Relaxed crystal structures

C6O3N6 (P63/m), relaxed in r2SCAN+rVV10:
{"group": "P6_3/m", "cell": {"a": 9.053, "c": 5.342}, "sites": [["C", "6h", 0.1486, 0.5279, 0.25], ["C", "6h", 0.2044, 0.7095, 0.25], ["O", "6h", -0.0017, 0.4148, 0.25], ["N", "6h", 0.0835, 0.7497, 0.25], ["N", "6h", 0.2156, 0.1968, 0.25]]}
